Relaxed point defects in ZrO2 (Pca21)

Each is one defect in a periodic cell, named by the atoms that it adds and removes. Nearby atoms may have rearranged, and its site needn't be the most stable one. Unless it was free, the lattice is the bulk crystal's, which may come from another functional.

W in place of one Zr atom (O64WZr31, atomic moments summing to 1.9 μB), loosely relaxed in r2SCAN:
96
Lattice="10.5737 0 0 5.2868 -10.1458 0 5.2868 0 -10.1966" pbc="T T T"
W 10.778 -8.993 -10.172
Zr 18.681 -6.286 -10.184
Zr 10.741 -3.886 -10.194
O 14.634 -9.961 -8.92
O 19.931 -9.911 -8.931
O 12.005 -5.253 -8.911
O 17.287 -5.259 -8.916
O 9.366 -4.882 -8.906
O 14.64 -4.886 -8.914
O 6.679 -0.185 -8.928
O 11.998 -0.189 -8.917
O 11.276 -7.949 -8.486
O 16.564 -7.954 -8.382
O 13.919 -7.267 -8.377
O 5.993 -2.882 -8.37
O 11.281 -2.88 -8.365
O 8.631 -2.184 -8.368
O 13.925 -2.168 -8.373
O 8.624 -7.237 -8.336
Zr 13.053 -8.965 -7.662
Zr 18.342 -8.958 -7.653
Zr 10.414 -6.26 -7.652
Zr 15.698 -6.256 -7.651
Zr 5.12 -1.175 -7.661
Zr 7.765 -3.892 -7.647
Zr 13.056 -3.879 -7.647
Zr 10.413 -1.181 -7.645
O 9.143 -9.964 -6.373
O 14.423 -9.956 -6.372
O 6.497 -5.259 -6.364
O 11.786 -5.251 -6.369
O 9.146 -4.887 -6.364
O 14.428 -4.886 -6.362
O 6.501 -0.184 -6.374
O 11.787 -0.185 -6.363
O 12.484 -7.934 -5.876
O 7.219 -7.953 -5.828
O 9.867 -7.27 -5.832
O 15.142 -7.27 -5.836
O 7.226 -2.886 -5.815
O 12.51 -2.878 -5.824
O 4.581 -2.192 -5.824
O 9.867 -2.187 -5.821
Zr 10.736 -8.964 -5.096
Zr 16.022 -8.957 -5.104
Zr 8.09 -6.259 -5.099
Zr 13.38 -6.259 -5.104
Zr 5.447 -3.889 -5.089
Zr 10.736 -3.886 -5.096
Zr 8.094 -1.186 -5.099
Zr 13.384 -1.187 -5.096
O 9.363 -9.963 -3.82
O 14.652 -9.963 -3.818
O 6.724 -5.257 -3.81
O 12.009 -5.259 -3.819
O 9.365 -4.889 -3.814
O 14.655 -4.899 -3.805
O 6.723 -0.179 -3.821
O 12.006 -0.189 -3.801
O 6.008 -7.942 -3.307
O 11.299 -7.95 -3.285
O 8.647 -7.271 -3.278
O 13.933 -7.276 -3.286
O 6.006 -2.878 -3.272
O 11.292 -2.881 -3.27
O 3.363 -2.202 -3.276
O 8.648 -2.185 -3.264
Zr 5.13 -1.184 -2.553
Zr 7.756 -8.953 -2.541
Zr 13.075 -8.963 -2.542
Zr 5.133 -6.282 -2.525
Zr 10.415 -6.261 -2.549
Zr 7.775 -3.884 -2.543
Zr 13.061 -3.899 -2.545
Zr 10.422 -1.179 -2.541
O 9.149 -9.969 -1.272
O 14.481 -9.931 -1.255
O 6.504 -5.256 -1.263
O 11.788 -5.266 -1.268
O 3.863 -4.918 -1.255
O 9.144 -4.895 -1.264
O 6.522 -0.193 -1.273
O 1.215 -0.175 -1.237
O 7.177 -7.955 -0.74
O 12.491 -7.957 -0.727
O 4.571 -7.321 -0.697
O 9.84 -7.282 -0.734
O 1.937 -2.885 -0.727
O 7.225 -2.877 -0.715
O 4.574 -2.198 -0.728
O 9.865 -2.195 -0.726
Zr 10.736 -8.968 -0.007
Zr 8.078 -6.267 -0.001
Zr 10.737 -3.895 -0.002
Zr 2.807 -1.192 -0.002
Zr 8.112 -1.169 -0.008

W in place of one Zr atom (O64WZr31, charge -2, atomic moments summing to 1.9 μB), loosely relaxed in r2SCAN:
96
Lattice="10.5737 0 0 5.2868 -10.1458 0 5.2868 0 -10.1966" pbc="T T T"
Zr 13.357 -6.303 -10.166
Zr 18.724 -6.308 -10.186
W 11.2 -8.831 -9.929
O 14.657 -9.985 -8.974
O 19.999 -9.92 -8.994
O 11.98 -5.29 -8.885
O 17.295 -5.28 -8.921
O 9.352 -4.856 -8.907
O 14.637 -4.865 -8.908
O 6.676 -0.341 -8.871
O 12.017 -0.187 -8.943
O 16.563 -7.975 -8.364
O 11.302 -2.891 -8.377
O 8.65 -2.2 -8.387
O 8.603 -7.204 -8.312
O 13.931 -7.202 -8.327
O 5.982 -2.928 -8.349
O 13.925 -2.178 -8.349
O 11.123 -8.026 -8.004
Zr 18.392 -8.969 -7.706
Zr 13.003 -8.933 -7.708
Zr 15.713 -6.253 -7.654
Zr 7.76 -3.881 -7.657
Zr 5.111 -1.172 -7.682
Zr 10.415 -1.183 -7.683
Zr 10.382 -6.207 -7.591
Zr 13.063 -3.901 -7.641
O 9.171 -9.958 -6.406
O 14.466 -9.977 -6.436
O 6.504 -5.268 -6.351
O 6.523 -0.203 -6.361
O 11.833 -0.213 -6.415
O 11.801 -5.25 -6.334
O 9.139 -4.874 -6.348
O 14.445 -4.88 -6.346
O 9.885 -2.198 -5.855
O 7.257 -7.981 -5.85
O 15.169 -7.265 -5.836
O 7.232 -2.891 -5.817
O 12.521 -2.891 -5.816
O 4.588 -2.198 -5.81
O 12.555 -7.967 -5.726
O 9.875 -7.215 -5.731
Zr 16.027 -8.986 -5.184
Zr 10.765 -8.944 -5.131
Zr 8.084 -6.273 -5.087
Zr 13.419 -6.262 -5.059
Zr 5.458 -3.898 -5.071
Zr 10.743 -3.872 -5.067
Zr 8.108 -1.171 -5.137
Zr 13.399 -1.192 -5.133
O 9.359 -9.965 -3.87
O 14.653 -9.951 -3.886
O 11.983 -0.225 -3.859
O 6.752 -5.252 -3.788
O 12.026 -5.26 -3.798
O 9.38 -4.896 -3.804
O 14.693 -4.919 -3.78
O 6.716 -0.203 -3.828
O 5.991 -7.955 -3.409
O 8.647 -7.269 -3.284
O 6.004 -2.874 -3.266
O 11.285 -2.889 -3.254
O 3.35 -2.199 -3.289
O 8.665 -2.218 -3.334
O 11.263 -7.972 -3.25
O 13.941 -7.259 -3.208
Zr 7.736 -8.975 -2.636
Zr 13.057 -8.985 -2.564
Zr 5.121 -1.173 -2.577
Zr 5.183 -6.351 -2.456
Zr 10.41 -6.267 -2.543
Zr 7.789 -3.876 -2.535
Zr 13.07 -3.895 -2.527
Zr 10.4 -1.145 -2.53
O 14.285 -10.128 -1.419
O 9.118 -9.933 -1.319
O 11.796 -5.273 -1.266
O 9.14 -4.904 -1.26
O 6.435 -0.179 -1.278
O 1.199 -0.126 -1.275
O 6.5 -5.199 -1.245
O 3.864 -4.913 -1.249
O 7.186 -7.8 -1.02
O 4.558 -2.191 -0.752
O 12.532 -7.98 -0.708
O 9.868 -7.258 -0.693
O 1.936 -2.876 -0.728
O 7.22 -2.853 -0.726
O 9.874 -2.229 -0.729
O 4.675 -7.279 -0.611
Zr 10.731 -8.963 -0.018
Zr 5.44 -3.87 -0.004
Zr 10.747 -3.904 -0.003
Zr 8.119 -1.157 -0.019
Zr 2.79 -1.133 -0.031

W in place of one Zr atom (O64WZr31, charge -4), loosely relaxed in r2SCAN:
96
Lattice="10.5737 0 0 5.2868 -10.1458 0 5.2868 0 -10.1966" pbc="T T T"
Zr 13.165 -6.474 -9.971
W 11.033 -8.367 -9.68
O 14.614 -9.939 -8.98
O 19.854 -9.808 -8.996
O 9.332 -4.837 -8.957
O 11.954 -0.176 -8.978
O 6.656 -0.125 -8.976
O 17.27 -5.242 -8.927
O 11.989 -5.119 -8.86
O 14.641 -4.832 -8.883
O 16.504 -7.963 -8.361
O 6.001 -2.834 -8.367
O 11.303 -2.826 -8.379
O 8.624 -2.156 -8.368
O 13.938 -2.103 -8.368
O 8.519 -7.155 -8.268
O 13.893 -7.122 -8.094
Zr 5.138 -1.054 -7.756
Zr 18.334 -8.956 -7.721
Zr 10.457 -6.337 -7.7
Zr 7.778 -3.873 -7.675
Zr 10.401 -1.155 -7.708
Zr 13.05 -8.937 -7.625
O 11.067 -8.341 -7.617
Zr 15.724 -6.207 -7.642
Zr 13.099 -3.841 -7.648
O 11.844 -0.205 -6.453
O 14.514 -9.969 -6.414
O 9.173 -9.944 -6.421
O 11.864 -5.294 -6.355
O 6.53 -5.247 -6.365
O 9.174 -4.861 -6.392
O 6.595 -0.308 -6.37
O 14.485 -4.827 -6.346
O 7.262 -7.972 -5.843
O 15.216 -7.207 -5.775
O 7.267 -2.922 -5.796
O 12.527 -2.893 -5.811
O 4.607 -2.172 -5.844
O 9.905 -2.201 -5.85
O 9.902 -7.183 -5.675
O 12.64 -8.04 -5.6
Zr 16.045 -8.972 -5.182
Zr 10.785 -8.942 -5.189
Zr 13.417 -1.176 -5.155
Zr 8.118 -6.253 -5.114
Zr 13.424 -6.234 -5.091
Zr 5.472 -3.855 -5.094
Zr 10.75 -3.924 -5.113
Zr 8.135 -1.195 -5.123
O 9.373 -9.965 -3.898
O 14.65 -9.947 -3.889
O 11.976 -0.198 -3.935
O 6.743 -5.252 -3.802
O 12.014 -5.263 -3.811
O 9.371 -4.901 -3.831
O 14.671 -4.888 -3.813
O 6.719 -0.203 -3.842
O 5.972 -7.96 -3.399
O 8.609 -7.257 -3.265
O 5.987 -2.875 -3.266
O 11.273 -2.901 -3.261
O 3.347 -2.195 -3.308
O 8.647 -2.235 -3.316
O 11.23 -7.987 -3.214
O 13.916 -7.223 -3.216
Zr 7.703 -8.996 -2.61
Zr 13.051 -8.957 -2.591
Zr 5.123 -1.159 -2.59
Zr 5.163 -6.301 -2.544
Zr 10.344 -6.279 -2.51
Zr 7.797 -3.908 -2.511
Zr 13.046 -3.888 -2.544
Zr 10.41 -1.15 -2.539
O 14.31 -10.097 -1.433
O 1.373 -0.387 -1.433
O 9.165 -9.927 -1.327
O 11.797 -5.306 -1.267
O 3.863 -4.894 -1.287
O 9.179 -4.842 -1.283
O 6.461 -0.171 -1.305
O 6.469 -5.24 -1.238
O 7.096 -7.971 -0.976
O 4.574 -7.3 -0.764
O 4.555 -2.174 -0.751
O 12.503 -7.962 -0.7
O 9.772 -7.27 -0.659
O 1.962 -2.949 -0.688
O 7.218 -2.839 -0.74
O 9.886 -2.183 -0.701
Zr 10.708 -8.954 -0.052
Zr 2.754 -1.133 -0.066
Zr 13.423 -6.262 -0.009
Zr 5.446 -3.864 -0.007
Zr 10.714 -3.914 -0.015
Zr 8.111 -1.119 -0.045

W in place of one Zr atom (O64WZr31, charge -3, atomic moments summing to 1 μB), loosely relaxed in r2SCAN:
96
Lattice="10.5737 0 0 5.2868 -10.1458 0 5.2868 0 -10.1966" pbc="T T T"
Zr 13.207 -6.433 -10.011
W 11.009 -8.461 -9.731
O 14.621 -9.935 -8.978
O 19.921 -9.825 -8.99
O 9.345 -4.844 -8.956
O 11.983 -0.165 -8.973
O 6.673 -0.128 -8.968
O 17.282 -5.248 -8.922
O 12.002 -5.143 -8.859
O 14.643 -4.854 -8.893
O 16.523 -7.957 -8.358
O 5.998 -2.849 -8.367
O 11.302 -2.833 -8.382
O 8.624 -2.155 -8.374
O 13.937 -2.109 -8.365
O 8.582 -7.182 -8.309
O 13.87 -7.137 -8.122
Zr 18.356 -8.953 -7.715
O 11.062 -8.279 -7.663
Zr 10.459 -6.293 -7.678
Zr 7.78 -3.871 -7.672
Zr 10.406 -1.154 -7.704
Zr 5.142 -1.09 -7.735
Zr 13.038 -8.946 -7.626
Zr 15.721 -6.216 -7.639
Zr 13.098 -3.841 -7.644
O 14.502 -9.966 -6.416
O 9.176 -9.947 -6.418
O 6.528 -5.251 -6.364
O 11.847 -5.285 -6.355
O 9.177 -4.874 -6.4
O 6.583 -0.287 -6.372
O 11.841 -0.203 -6.448
O 14.476 -4.835 -6.35
O 9.9 -2.198 -5.854
O 7.267 -7.969 -5.849
O 15.209 -7.214 -5.782
O 7.263 -2.919 -5.801
O 12.525 -2.893 -5.811
O 4.604 -2.176 -5.842
O 9.898 -7.178 -5.675
O 12.623 -8.034 -5.614
Zr 16.042 -8.972 -5.18
Zr 10.774 -8.937 -5.177
Zr 13.413 -1.178 -5.155
Zr 8.107 -6.255 -5.104
Zr 13.42 -6.24 -5.086
Zr 5.468 -3.864 -5.09
Zr 10.746 -3.911 -5.103
Zr 8.13 -1.193 -5.12
O 9.361 -9.957 -3.89
O 14.652 -9.95 -3.886
O 11.981 -0.194 -3.927
O 6.736 -5.254 -3.796
O 12.009 -5.263 -3.811
O 9.365 -4.899 -3.829
O 14.669 -4.892 -3.811
O 6.714 -0.2 -3.841
O 5.976 -7.966 -3.389
O 5.988 -2.873 -3.266
O 11.274 -2.896 -3.261
O 3.347 -2.191 -3.305
O 8.648 -2.232 -3.316
O 11.226 -7.985 -3.211
O 8.601 -7.258 -3.248
O 13.915 -7.227 -3.221
Zr 7.705 -9.006 -2.618
Zr 13.051 -8.958 -2.587
Zr 5.125 -1.156 -2.592
Zr 5.158 -6.306 -2.532
Zr 10.348 -6.275 -2.519
Zr 7.793 -3.903 -2.517
Zr 13.049 -3.886 -2.549
Zr 10.409 -1.148 -2.536
O 14.313 -10.094 -1.424
O 1.359 -0.354 -1.412
O 9.158 -9.913 -1.321
O 11.79 -5.303 -1.268
O 3.862 -4.891 -1.286
O 9.164 -4.856 -1.278
O 6.461 -0.174 -1.3
O 6.473 -5.24 -1.227
O 7.062 -7.922 -0.959
O 4.556 -7.306 -0.759
O 4.557 -2.169 -0.754
O 12.498 -7.958 -0.704
O 1.959 -2.944 -0.691
O 7.22 -2.842 -0.736
O 9.885 -2.191 -0.706
O 9.771 -7.259 -0.636
Zr 2.767 -1.142 -0.069
Zr 10.721 -8.954 -0.045
Zr 13.409 -6.254 -0.018
Zr 5.445 -3.856 -0.009
Zr 10.716 -3.917 -0.017
Zr 8.115 -1.129 -0.046

W in place of one Zr atom (O64WZr31, charge -1, atomic moments summing to 2.8 μB), loosely relaxed in r2SCAN:
96
Lattice="10.5737 0 0 5.2868 -10.1458 0 5.2868 0 -10.1966" pbc="T T T"
Zr 18.71 -6.301 -10.194
W 10.981 -8.885 -10.004
O 19.966 -9.932 -8.97
O 14.646 -9.963 -8.937
O 12 -5.271 -8.906
O 17.296 -5.273 -8.921
O 9.36 -4.865 -8.914
O 14.646 -4.875 -8.914
O 6.724 -0.229 -8.878
O 12.008 -0.186 -8.927
O 16.571 -7.962 -8.37
O 13.925 -7.258 -8.386
O 6 -2.892 -8.371
O 11.3 -2.882 -8.385
O 8.647 -2.191 -8.381
O 13.93 -2.176 -8.352
O 8.626 -7.226 -8.33
O 11.237 -7.969 -8.164
Zr 18.374 -8.965 -7.684
Zr 15.71 -6.257 -7.658
Zr 7.766 -3.889 -7.657
Zr 5.123 -1.167 -7.678
Zr 10.421 -1.184 -7.67
Zr 13.067 -8.951 -7.634
Zr 10.397 -6.217 -7.613
Zr 13.063 -3.885 -7.642
O 9.164 -9.955 -6.39
O 14.454 -9.967 -6.393
O 6.501 -5.267 -6.365
O 9.142 -4.88 -6.356
O 14.441 -4.887 -6.362
O 6.518 -0.2 -6.36
O 11.812 -0.199 -6.387
O 11.798 -5.248 -6.349
O 9.878 -2.195 -5.851
O 7.245 -7.969 -5.834
O 12.545 -7.973 -5.77
O 15.157 -7.274 -5.846
O 9.879 -7.24 -5.767
O 7.229 -2.892 -5.824
O 12.517 -2.882 -5.819
O 4.586 -2.191 -5.822
Zr 10.749 -8.958 -5.11
Zr 16.039 -8.972 -5.131
Zr 8.09 -6.27 -5.088
Zr 13.4 -6.257 -5.081
Zr 5.455 -3.89 -5.092
Zr 10.738 -3.871 -5.074
Zr 8.103 -1.189 -5.111
Zr 13.393 -1.182 -5.114
O 14.657 -9.956 -3.861
O 9.357 -9.958 -3.836
O 6.731 -5.253 -3.812
O 12.018 -5.26 -3.814
O 9.373 -4.9 -3.816
O 14.666 -4.903 -3.805
O 6.718 -0.203 -3.818
O 11.999 -0.2 -3.831
O 11.272 -7.968 -3.268
O 6.006 -7.948 -3.329
O 8.635 -7.263 -3.255
O 13.931 -7.265 -3.256
O 6 -2.879 -3.275
O 11.286 -2.886 -3.259
O 3.355 -2.198 -3.286
O 8.661 -2.221 -3.326
Zr 7.745 -8.968 -2.563
Zr 10.424 -6.266 -2.554
Zr 7.78 -3.881 -2.56
Zr 5.122 -1.18 -2.561
Zr 13.063 -8.983 -2.549
Zr 5.139 -6.306 -2.505
Zr 13.064 -3.895 -2.544
Zr 10.404 -1.152 -2.522
O 14.296 -10.113 -1.385
O 9.126 -9.96 -1.284
O 11.806 -5.27 -1.274
O 6.516 -5.244 -1.265
O 3.871 -4.908 -1.262
O 9.159 -4.879 -1.275
O 1.205 -0.171 -1.268
O 6.438 -0.18 -1.267
O 7.265 -7.91 -0.77
O 12.519 -7.974 -0.715
O 4.621 -7.295 -0.69
O 9.886 -7.246 -0.719
O 1.945 -2.888 -0.727
O 7.219 -2.875 -0.74
O 4.566 -2.202 -0.736
O 9.874 -2.223 -0.717
Zr 10.729 -8.954 -0.011
Zr 8.103 -6.23 -0.013
Zr 5.451 -3.888 -0.01
Zr 10.753 -3.899 -0.01
Zr 2.798 -1.175 -0.021
Zr 8.1 -1.173 -0.016

W in place of one Zr atom (O128WZr63, charge +2), relaxed in r2SCAN:
192
Lattice="0 10.1458 10.1966 0 10.1458 -10.1966 -10.5737 10.1458 0" pbc="T T T"
O -1.078 10.402 -8.994
O -9.152 20.147 -8.964
O -3.864 15.033 -8.906
O -6.506 15.401 -8.905
O -7.221 18.103 -8.366
O -1.951 13.044 -8.346
Zr -0.136 8.945 -7.642
Zr -2.821 11.364 -7.611
Zr -5.46 14.032 -7.63
Zr -8.089 16.386 -7.644
O -1.427 10.322 -6.407
O -4.072 15.032 -6.358
O -6.716 15.403 -6.356
O -9.346 20.106 -6.389
O -0.724 13.003 -5.85
O -8.676 22.508 -5.901
O -0.703 7.957 -5.837
O -3.371 12.337 -5.815
O -6.008 13.024 -5.809
O -8.644 17.412 -5.83
O -3.35 17.408 -5.813
O -5.991 18.097 -5.816
Zr -2.487 8.964 -5.105
Zr -5.139 11.321 -5.086
Zr -7.772 14.029 -5.099
Zr -2.483 14.035 -5.095
Zr -10.41 16.411 -5.106
Zr -5.126 16.398 -5.087
Zr -7.76 19.099 -5.096
Zr -10.412 21.466 -5.105
O -1.209 5.266 -3.817
O -3.866 9.95 -3.812
O -6.515 10.336 -3.8
O -1.22 10.323 -3.833
O -9.159 15.023 -3.814
O -3.862 15.021 -3.808
O -6.507 15.39 -3.809
O -1.22 15.399 -3.817
O -9.145 20.099 -3.827
O -3.858 20.104 -3.811
O -6.497 20.466 -3.813
O -9.146 25.169 -3.821
O -1.932 7.938 -3.286
O -4.588 12.328 -3.263
O -7.241 13.024 -3.25
O -1.932 13.015 -3.281
O -9.857 17.397 -3.268
O -4.572 17.402 -3.264
O -7.213 18.087 -3.271
O -9.854 22.481 -3.298
O -7.212 23.152 -3.287
O -1.937 18.108 -3.25
Zr -0.135 3.914 -2.607
Zr -0.166 8.951 -2.555
Zr -2.795 6.246 -2.53
Zr -5.45 8.948 -2.549
Zr -8.08 11.333 -2.546
Zr -2.809 11.324 -2.546
Zr -5.449 14.029 -2.541
Zr -0.162 14.02 -2.549
Zr -8.083 16.402 -2.543
Zr -2.808 16.389 -2.545
Zr -5.439 19.103 -2.544
Zr -8.088 21.462 -2.546
O -1.414 5.124 -1.257
O -4.083 9.95 -1.259
O -6.761 10.295 -1.258
O -1.43 10.31 -1.269
O -9.356 14.96 -1.251
O -4.076 15.028 -1.258
O -6.713 15.394 -1.257
O -1.429 15.398 -1.263
O -9.356 20.085 -1.263
O -4.035 20.101 -1.264
O -6.701 20.47 -1.261
O -9.358 25.181 -1.269
O -8.664 27.597 -0.764
O -3.338 7.237 -0.708
O -5.988 7.943 -0.713
O -0.723 7.904 -0.747
O -3.368 12.338 -0.723
O -6.054 12.984 -0.736
O -0.714 13.014 -0.725
O -8.632 17.376 -0.711
O -3.348 17.411 -0.715
O -5.992 18.095 -0.723
O -0.718 18.103 -0.731
O -8.642 22.476 -0.73
O -3.319 22.488 -0.719
O -5.988 23.162 -0.717
O -0.629 2.666 -0.621
O -8.702 12.236 -0.6
Zr -5.129 6.247 0.005
Zr -7.739 8.92 0.03
Zr -2.479 8.95 0.006
W -10.387 11.303 -0.003
Zr -5.122 11.319 0.008
Zr -7.757 14.039 0.02
Zr -2.482 14.029 0.009
Zr -10.405 16.384 0.007
Zr -5.125 16.401 0.007
Zr -7.761 19.095 0.007
Zr -2.476 19.095 -0.006
Zr -10.408 21.466 0.005
Zr -5.113 21.467 0.007
Zr -7.77 24.166 0.003
Zr -10.414 26.538 -0.01
Zr -2.538 3.893 0.05
O -1.214 5.245 1.286
O -3.849 9.955 1.289
O -6.488 10.322 1.295
O -1.207 10.32 1.286
O -9.152 15.006 1.296
O -3.856 15.038 1.292
O -6.509 15.382 1.278
O -1.214 15.42 1.287
O -9.134 20.099 1.296
O -3.801 20.133 1.291
O -6.479 20.466 1.288
O -9.15 25.181 1.277
O -9.929 12.282 1.672
O -4.576 7.259 1.833
O -1.927 7.951 1.834
O -4.579 12.337 1.824
O -7.241 13.022 1.835
O -1.931 13.029 1.834
O -9.865 17.4 1.821
O -4.564 17.419 1.821
O -7.211 18.088 1.829
O -1.924 18.153 1.826
O -9.863 22.479 1.833
O -4.578 22.497 1.822
O -7.226 23.17 1.837
O -9.846 27.569 1.804
Zr -8.063 11.315 2.543
Zr -2.8 16.415 2.549
Zr -0.169 3.888 2.555
Zr -2.803 6.268 2.564
Zr -5.428 8.957 2.562
Zr -0.153 8.957 2.562
Zr -2.797 11.328 2.553
Zr -5.44 14.031 2.562
Zr -0.161 14.031 2.552
Zr -8.094 16.4 2.556
Zr -5.44 19.103 2.563
Zr -8.09 21.471 2.563
O -1.418 5.245 3.824
O -4.065 9.962 3.839
O -6.714 10.333 3.833
O -1.423 10.337 3.843
O -9.366 15.03 3.831
O -4.065 15.038 3.836
O -6.715 15.4 3.833
O -1.428 15.405 3.834
O -4.078 20.112 3.84
O -6.719 20.469 3.842
O -9.354 25.179 3.83
O -9.361 20.101 3.861
O -0.715 7.952 4.386
O -3.35 12.34 4.381
O -6 13.018 4.374
O -0.701 13.032 4.399
O -8.643 17.407 4.372
O -3.354 17.416 4.367
O -5.996 18.098 4.384
O -8.643 22.473 4.394
Zr -2.483 8.966 5.102
Zr -5.121 11.329 5.109
Zr -7.771 14.027 5.091
Zr -2.482 14.035 5.101
Zr -10.414 16.395 5.095
Zr -5.122 16.402 5.11
Zr -7.772 19.097 5.109
Zr -10.413 21.476 5.118
O -1.218 10.326 6.403
O -3.848 15.026 6.393
O -6.501 15.393 6.381
O -9.14 20.087 6.44
O -4.554 12.336 6.932
O -9.864 17.403 6.914
O -4.565 17.396 6.94
O -7.209 18.083 6.92
O -1.901 13.026 6.955
O -9.851 22.48 6.954
Zr -0.18 8.926 7.638
Zr -2.802 11.337 7.646
Zr -8.089 16.388 7.636
Zr -5.451 14.028 7.651
O -4.08 15.022 8.945
O -6.722 15.398 8.935
O -1.356 10.401 8.986
O -9.476 20.195 9.003

W in place of one Zr atom (O128WZr63, charge +1, atomic moments summing to 0.9 μB), relaxed in r2SCAN:
192
Lattice="0 10.1458 10.1966 0 10.1458 -10.1966 -10.5737 10.1458 0" pbc="T T T"
O -1.157 10.408 -8.939
O -3.857 15.028 -8.918
O -6.505 15.404 -8.911
O -9.173 20.116 -8.948
O -7.228 18.11 -8.37
O -1.949 13.051 -8.345
Zr -0.158 8.964 -7.656
Zr -2.806 11.343 -7.636
Zr -5.453 14.034 -7.641
Zr -8.094 16.396 -7.645
O -1.43 10.323 -6.379
O -4.071 15.032 -6.364
O -6.718 15.403 -6.361
O -9.352 20.105 -6.383
O -8.673 22.505 -5.895
O -0.707 7.955 -5.83
O -3.36 12.336 -5.816
O -6.003 13.026 -5.814
O -0.718 13.01 -5.845
O -8.64 17.407 -5.821
O -3.347 17.407 -5.817
O -5.993 18.098 -5.822
Zr -2.484 8.957 -5.1
Zr -5.13 11.328 -5.093
Zr -7.772 14.032 -5.096
Zr -2.485 14.033 -5.098
Zr -10.416 16.408 -5.1
Zr -5.124 16.399 -5.096
Zr -7.763 19.099 -5.097
Zr -10.415 21.467 -5.104
O -1.207 5.256 -3.809
O -3.862 9.954 -3.814
O -6.508 10.335 -3.809
O -1.217 10.327 -3.822
O -9.153 15.027 -3.811
O -3.859 15.029 -3.812
O -6.503 15.401 -3.814
O -1.219 15.404 -3.818
O -9.144 20.105 -3.825
O -3.852 20.112 -3.812
O -6.497 20.471 -3.817
O -9.146 25.174 -3.82
O -1.931 7.943 -3.278
O -4.584 12.334 -3.266
O -7.235 13.033 -3.252
O -1.931 13.021 -3.278
O -9.857 17.407 -3.269
O -4.571 17.41 -3.271
O -7.214 18.096 -3.271
O -1.934 18.111 -3.25
O -9.855 22.486 -3.295
O -7.216 23.16 -3.291
Zr -0.146 3.883 -2.564
Zr -0.166 8.955 -2.552
Zr -8.087 11.332 -2.551
Zr -0.161 14.03 -2.552
Zr -2.797 6.246 -2.541
Zr -5.448 8.953 -2.55
Zr -2.809 11.328 -2.55
Zr -5.449 14.035 -2.548
Zr -8.086 16.403 -2.549
Zr -2.806 16.402 -2.542
Zr -5.438 19.107 -2.548
Zr -8.088 21.471 -2.55
O -1.418 5.18 -1.257
O -4.078 9.955 -1.263
O -6.741 10.312 -1.264
O -1.431 10.322 -1.267
O -9.353 15.005 -1.259
O -4.076 15.033 -1.262
O -6.712 15.402 -1.262
O -1.427 15.404 -1.264
O -9.357 20.096 -1.267
O -4.041 20.103 -1.268
O -6.705 20.475 -1.266
O -9.358 25.184 -1.268
O -8.658 27.588 -0.754
O -0.691 2.743 -0.708
O -3.344 7.248 -0.718
O -5.992 7.949 -0.714
O -0.717 7.927 -0.736
O -8.705 12.291 -0.664
O -3.367 12.342 -0.725
O -6.041 13.001 -0.732
O -0.715 13.021 -0.727
O -8.634 17.394 -0.715
O -3.345 17.419 -0.713
O -5.992 18.102 -0.723
O -0.711 18.109 -0.723
O -8.646 22.482 -0.732
O -3.356 22.486 -0.72
O -6 23.166 -0.724
Zr -2.497 3.87 0.023
Zr -5.125 6.246 0
Zr -7.756 8.942 0.012
Zr -2.482 8.953 0.002
W -10.373 11.33 0.008
Zr -5.124 11.324 0
Zr -7.767 14.043 0.006
Zr -2.485 14.035 0.003
Zr -10.408 16.396 0.004
Zr -5.12 16.409 0.004
Zr -7.763 19.102 0.005
Zr -2.464 19.121 -0.002
Zr -10.413 21.471 0.002
Zr -5.12 21.471 0.003
Zr -7.77 24.175 0
Zr -10.413 26.546 -0.003
O -1.208 5.253 1.287
O -3.858 9.957 1.285
O -6.503 10.328 1.286
O -1.214 10.325 1.285
O -9.154 15.012 1.291
O -3.86 15.036 1.287
O -6.51 15.389 1.276
O -1.217 15.415 1.284
O -9.143 20.102 1.289
O -3.833 20.116 1.286
O -6.494 20.472 1.285
O -9.149 25.181 1.279
O -9.926 12.275 1.693
O -4.579 7.259 1.829
O -1.931 7.951 1.829
O -4.586 12.336 1.821
O -7.249 13.02 1.826
O -1.935 13.028 1.825
O -9.865 17.404 1.824
O -4.575 17.41 1.829
O -7.216 18.092 1.827
O -1.933 18.138 1.825
O -9.864 22.482 1.826
O -4.58 22.487 1.825
O -7.224 23.172 1.829
O -9.86 27.562 1.817
Zr -8.075 11.31 2.541
Zr -0.163 14.034 2.55
Zr -2.804 16.412 2.549
Zr -0.17 3.887 2.55
Zr -2.806 6.258 2.553
Zr -5.436 8.957 2.556
Zr -0.161 8.958 2.558
Zr -2.804 11.33 2.552
Zr -5.448 14.032 2.555
Zr -8.095 16.402 2.553
Zr -5.443 19.107 2.555
Zr -8.09 21.473 2.555
O -1.42 5.247 3.823
O -4.071 9.96 3.836
O -6.719 10.332 3.827
O -1.429 10.333 3.839
O -9.368 15.033 3.829
O -4.074 15.035 3.829
O -6.718 15.4 3.83
O -1.43 15.405 3.833
O -9.36 20.102 3.848
O -4.073 20.109 3.835
O -6.715 20.473 3.835
O -9.358 25.178 3.832
O -0.712 7.952 4.382
O -3.356 12.342 4.372
O -6.005 13.02 4.371
O -0.709 13.025 4.378
O -8.64 17.408 4.374
O -3.354 17.411 4.37
O -5.995 18.099 4.38
O -8.64 22.478 4.382
Zr -2.482 8.963 5.103
Zr -5.121 11.332 5.103
Zr -7.775 14.03 5.088
Zr -2.482 14.036 5.097
Zr -10.413 16.401 5.098
Zr -5.122 16.402 5.103
Zr -7.767 19.101 5.102
Zr -10.413 21.478 5.104
O -1.212 10.329 6.398
O -3.853 15.03 6.383
O -6.502 15.396 6.378
O -9.139 20.091 6.417
O -4.562 12.338 6.927
O -1.919 13.025 6.926
O -9.865 17.41 6.92
O -4.569 17.402 6.933
O -7.212 18.091 6.921
O -9.853 22.484 6.92
Zr -5.447 14.03 7.648
Zr -8.092 16.396 7.637
Zr -0.166 8.951 7.651
Zr -2.792 11.34 7.656
O -4.072 15.025 8.933
O -6.72 15.403 8.929
O -1.363 10.396 8.978
O -9.428 20.196 8.971
